Relaxed point defects in GeSi7 (P-43m)

Each is one defect in a periodic cell, named by the atoms that it adds and removes. Nearby atoms may have rearranged, and its site needn't be the most stable one. Unless it was free, the lattice is the bulk crystal's, which may come from another functional.

One interstitial Cu atom (CuGe12Si84, charge +1), relaxed in r2SCAN:
97
Lattice="5.4685 10.937 5.4685 5.4685 5.4685 -10.937 -5.4685 10.937 -5.4685" pbc="T T T"
Si 1.346 17.821 -14.994
Si 2.739 16.4 -13.653
Si 4.075 12.314 -12.314
Si 1.372 15.016 -12.319
Si 4.073 23.249 -12.315
Ge -0.005 10.941 -10.937
Si 2.739 13.676 -10.931
Ge 0.011 16.41 -10.934
Ge 5.464 16.407 -10.932
Si 2.737 19.137 -10.931
Si 4.082 9.563 -9.568
Si 1.389 12.313 -9.561
Si -1.385 15.029 -9.567
Si 4.089 15.03 -9.551
Si 6.847 17.792 -9.554
Si 4.092 20.497 -9.56
Si 1.388 17.791 -9.549
Si 6.841 23.262 -9.544
Si 5.439 8.23 -8.17
Si 2.74 10.935 -8.197
Si 0.034 13.7 -8.228
Si 5.468 13.671 -8.201
Si 2.736 16.403 -8.197
Si 8.192 16.398 -8.203
Si 0.004 19.139 -8.203
Si 5.466 19.139 -8.203
Si 2.732 21.866 -8.209
Si 5.46 24.599 -8.193
Si 1.386 9.543 -6.863
Si 4.089 12.324 -6.851
Si -1.352 12.353 -6.885
Si 4.082 17.795 -6.852
Si 1.38 20.496 -6.854
Si 6.84 20.498 -6.853
Si 4.072 23.252 -6.853
Si 4.077 6.844 -6.847
Si 6.859 9.562 -6.843
Si 1.388 15.034 -6.835
Si 6.84 15.028 -6.849
Ge -0.004 5.473 -5.468
Si 2.741 8.205 -5.461
Cu -2.728 10.917 -5.46
Ge 0.043 10.939 -5.461
Ge 5.474 10.94 -5.469
Si -2.736 13.689 -5.468
Si 2.743 13.67 -5.463
Si 8.195 13.671 -5.472
Ge -0.005 16.411 -5.469
Ge 5.463 16.407 -5.471
Ge 10.893 16.408 -5.473
Si 2.73 19.141 -5.47
Si 8.196 19.141 -5.471
Si 1.393 6.843 -4.092
Si 4.098 9.561 -4.09
Si 1.394 12.338 -4.065
Si 6.852 12.323 -4.086
Si -1.37 15.026 -4.08
Si 4.09 15.03 -4.086
Si 9.547 15.01 -4.078
Si 1.391 17.782 -4.09
Si 6.852 17.782 -4.096
Si 4.095 20.484 -4.092
Si -1.334 9.519 -4.048
Si -0.036 19.105 -2.767
Si 2.731 21.867 -2.754
Si 2.743 5.463 -2.731
Si 0.041 8.165 -2.692
Si 2.746 10.93 -2.733
Si 0.01 13.681 -2.722
Si 5.47 13.67 -2.736
Si 2.736 16.4 -2.73
Si 8.199 16.4 -2.735
Si 5.477 19.132 -2.744
Si 1.369 4.091 -1.395
Si 4.085 6.859 -1.387
Si 1.39 9.572 -1.37
Si -1.374 12.334 -1.385
Si 4.088 12.326 -1.384
Si 1.387 15.033 -1.371
Si 6.841 15.029 -1.383
Si 4.093 17.795 -1.396
Si 1.337 20.461 -1.42
Ge 0.007 5.473 0.004
Si 2.737 8.2 0.002
Ge 5.474 10.938 -0.004
Si 2.734 13.664 0.002
Si 8.198 13.671 -0.002
Ge 0.004 16.41 0.001
Si 2.736 19.124 0.002
Si 1.383 6.858 1.385
Si 4.081 9.571 1.37
Si 6.84 12.332 1.381
Si 4.078 15.033 1.37
Si 2.731 5.462 2.728
Si 5.459 13.681 2.723
Si 2.732 16.401 2.733
Si 4.071 12.339 4.062

One interstitial Cu atom (CuGe12Si84, charge -1), relaxed in r2SCAN:
97
Lattice="5.4685 10.937 5.4685 5.4685 5.4685 -10.937 -5.4685 10.937 -5.4685" pbc="T T T"
Si 0.003 13.68 -13.668
Si 1.384 15.033 -12.321
Si 2.738 8.207 -10.934
Ge 0.009 10.947 -10.936
Si 2.739 13.679 -10.934
Ge 0.003 16.418 -10.933
Si 2.734 19.144 -10.925
Si 4.082 9.57 -9.553
Si 1.393 12.334 -9.553
Si -1.379 15.034 -9.552
Si 4.082 20.51 -9.555
Si 4.082 15.027 -9.541
Si 1.385 17.81 -9.546
Si 2.737 5.475 -8.198
Si 0.006 8.212 -8.201
Si 5.459 8.208 -8.202
Si -2.726 10.943 -8.204
Si 2.738 10.941 -8.199
Si 0.012 13.675 -8.207
Si 5.467 13.666 -8.195
Si 2.742 16.413 -8.21
Si 5.47 19.149 -8.205
Si 2.735 21.883 -8.201
Si 4.077 6.872 -6.852
Si -1.38 12.341 -6.864
Si 4.075 12.337 -6.854
Si 1.408 15.028 -6.876
Si 6.846 15.031 -6.851
Si 4.084 17.804 -6.86
Si 1.383 20.506 -6.856
Si 6.855 20.505 -6.854
Si 4.085 23.273 -6.853
Si 1.387 9.565 -6.849
Si 6.824 9.6 -6.829
Si 2.738 2.743 -5.464
Ge 0.003 5.479 -5.463
Si -2.729 8.21 -5.468
Si 2.734 8.207 -5.458
Ge 0.004 10.95 -5.468
Si -2.73 13.677 -5.48
Si 2.74 13.68 -5.47
Si 8.194 13.671 -5.464
Ge 0.051 16.435 -5.512
Ge 5.469 16.416 -5.468
Si 2.743 19.156 -5.472
Ge 5.434 10.963 -5.423
Si 1.386 6.866 -4.078
Si -1.381 9.564 -4.088
Si 4.067 9.562 -4.065
Si -4.118 12.301 -4.12
Si 1.393 12.341 -4.086
Si 6.847 12.342 -4.071
Si 4.085 15.038 -4.088
Si 9.537 15.02 -4.08
Si -1.352 15.074 -4.121
Si 1.401 17.811 -4.094
Si 6.854 17.799 -4.084
Si 4.092 20.505 -4.089
Si 0.005 2.739 -2.733
Si -2.729 5.48 -2.732
Si 2.74 5.473 -2.733
Si 0.005 8.21 -2.732
Si 5.47 8.212 -2.732
Si -2.731 10.927 -2.734
Si 2.73 10.945 -2.73
Cu -2.715 13.668 -2.736
Si 0.014 13.676 -2.737
Si 5.469 13.687 -2.728
Si 2.738 16.414 -2.737
Si 0.008 19.139 -2.747
Si 1.386 4.102 -1.389
Si -1.379 6.869 -1.383
Si 4.086 6.871 -1.399
Si 1.399 9.559 -1.39
Si 4.081 12.336 -1.388
Si 1.385 15.041 -1.39
Si 6.852 15.038 -1.38
Si -1.388 17.812 -1.392
Si 4.087 17.804 -1.387
Si 1.392 20.487 -1.405
Si -1.345 12.296 -1.348
Ge 0.007 5.475 0.006
Si 2.744 8.199 -0.003
Ge 0.036 10.904 0.034
Ge 5.471 10.947 -0.001
Si 2.735 13.68 -0.001
Ge 0 16.418 -0.003
Si 1.386 6.872 1.384
Si 4.09 9.562 1.375
Si 1.393 12.336 1.39
Si 6.856 12.33 1.383
Si 4.086 15.036 1.383
Si 1.385 17.805 1.383
Si 2.737 5.485 2.732
Si 2.737 10.932 2.734
Si 4.079 12.331 4.076
Ge 5.444 10.899 5.44

One interstitial Cu atom (CuGe12Si84, atomic moments summing to 0.3 μB), relaxed in r2SCAN:
97
Lattice="5.4685 10.937 5.4685 5.4685 5.4685 -10.937 -5.4685 10.937 -5.4685" pbc="T T T"
Si 1.349 17.83 -14.995
Si -0.001 13.673 -13.663
Si 2.728 16.401 -13.664
Si 4.079 12.325 -12.32
Si 1.38 15.028 -12.316
Si 4.065 23.247 -12.317
Si 2.732 8.207 -10.938
Ge 0.005 10.947 -10.935
Si 2.745 13.677 -10.941
Ge 0.002 16.403 -10.93
Ge 5.463 16.407 -10.941
Si 2.732 19.137 -10.938
Si 4.081 9.567 -9.563
Si 1.408 12.324 -9.569
Si -1.381 15.024 -9.556
Si 4.085 15.033 -9.555
Si 1.385 17.792 -9.555
Si 6.845 17.793 -9.558
Si 4.086 20.498 -9.562
Si 6.853 23.27 -9.546
Si 0.008 8.207 -8.205
Si 5.42 8.214 -8.167
Si 2.746 10.941 -8.206
Si 8.192 10.926 -8.206
Si 0.051 13.688 -8.234
Si 5.468 13.671 -8.206
Si 2.738 16.411 -8.199
Si 8.197 16.404 -8.203
Si 0.004 19.139 -8.203
Si 5.473 19.149 -8.202
Si 2.735 21.873 -8.205
Si 1.407 9.553 -6.866
Si 6.847 9.555 -6.852
Si 4.086 12.328 -6.852
Si -1.353 12.362 -6.882
Si 6.842 15.03 -6.852
Si 4.085 17.804 -6.854
Si 1.381 20.5 -6.853
Si 6.851 20.506 -6.85
Si 4.079 23.263 -6.852
Si 4.065 6.844 -6.833
Si 1.395 15.036 -6.848
Si 2.734 2.736 -5.464
Ge -0.002 5.478 -5.461
Si -2.732 8.197 -5.466
Si 2.737 8.203 -5.458
Cu -2.731 10.927 -5.459
Ge 0.046 10.936 -5.475
Ge 5.47 10.936 -5.473
Si -2.736 13.682 -5.469
Si 2.74 13.674 -5.464
Si 8.192 13.671 -5.469
Ge 0 16.406 -5.473
Ge 5.468 16.415 -5.468
Ge 10.891 16.406 -5.459
Si 2.732 19.146 -5.466
Si 1.4 6.848 -4.086
Si -1.34 9.532 -4.053
Si 4.091 9.561 -4.088
Si 1.394 12.336 -4.075
Si 6.846 12.321 -4.087
Si -1.381 15.029 -4.088
Si 4.089 15.035 -4.087
Si 9.532 15.016 -4.07
Si 1.387 17.787 -4.092
Si 6.855 17.795 -4.088
Si 4.094 20.497 -4.093
Si -0.033 19.108 -2.754
Si -0.001 2.744 -2.736
Si -2.732 5.47 -2.734
Si 2.744 5.458 -2.735
Si 0.037 8.17 -2.707
Si 2.743 10.935 -2.733
Si 0.004 13.68 -2.731
Si 5.473 13.677 -2.731
Si 2.736 16.408 -2.727
Si 8.192 16.404 -2.726
Si 2.74 21.871 -2.741
Si 1.382 4.095 -1.389
Si 4.084 6.857 -1.389
Si 1.389 9.567 -1.377
Si -1.385 12.332 -1.393
Si 4.089 12.327 -1.383
Si 1.385 15.032 -1.376
Si 6.846 15.033 -1.373
Si 4.089 17.802 -1.389
Si 1.343 20.474 -1.413
Ge -0.002 5.466 -0.003
Si 2.735 8.198 0.001
Ge 5.477 10.942 0.006
Si 2.737 13.67 0.004
Ge 0.006 16.414 0.005
Si 1.378 6.852 1.379
Si 4.081 9.566 1.374
Si 6.853 12.334 1.391
Si 4.082 15.035 1.379
Si 4.073 12.34 4.071
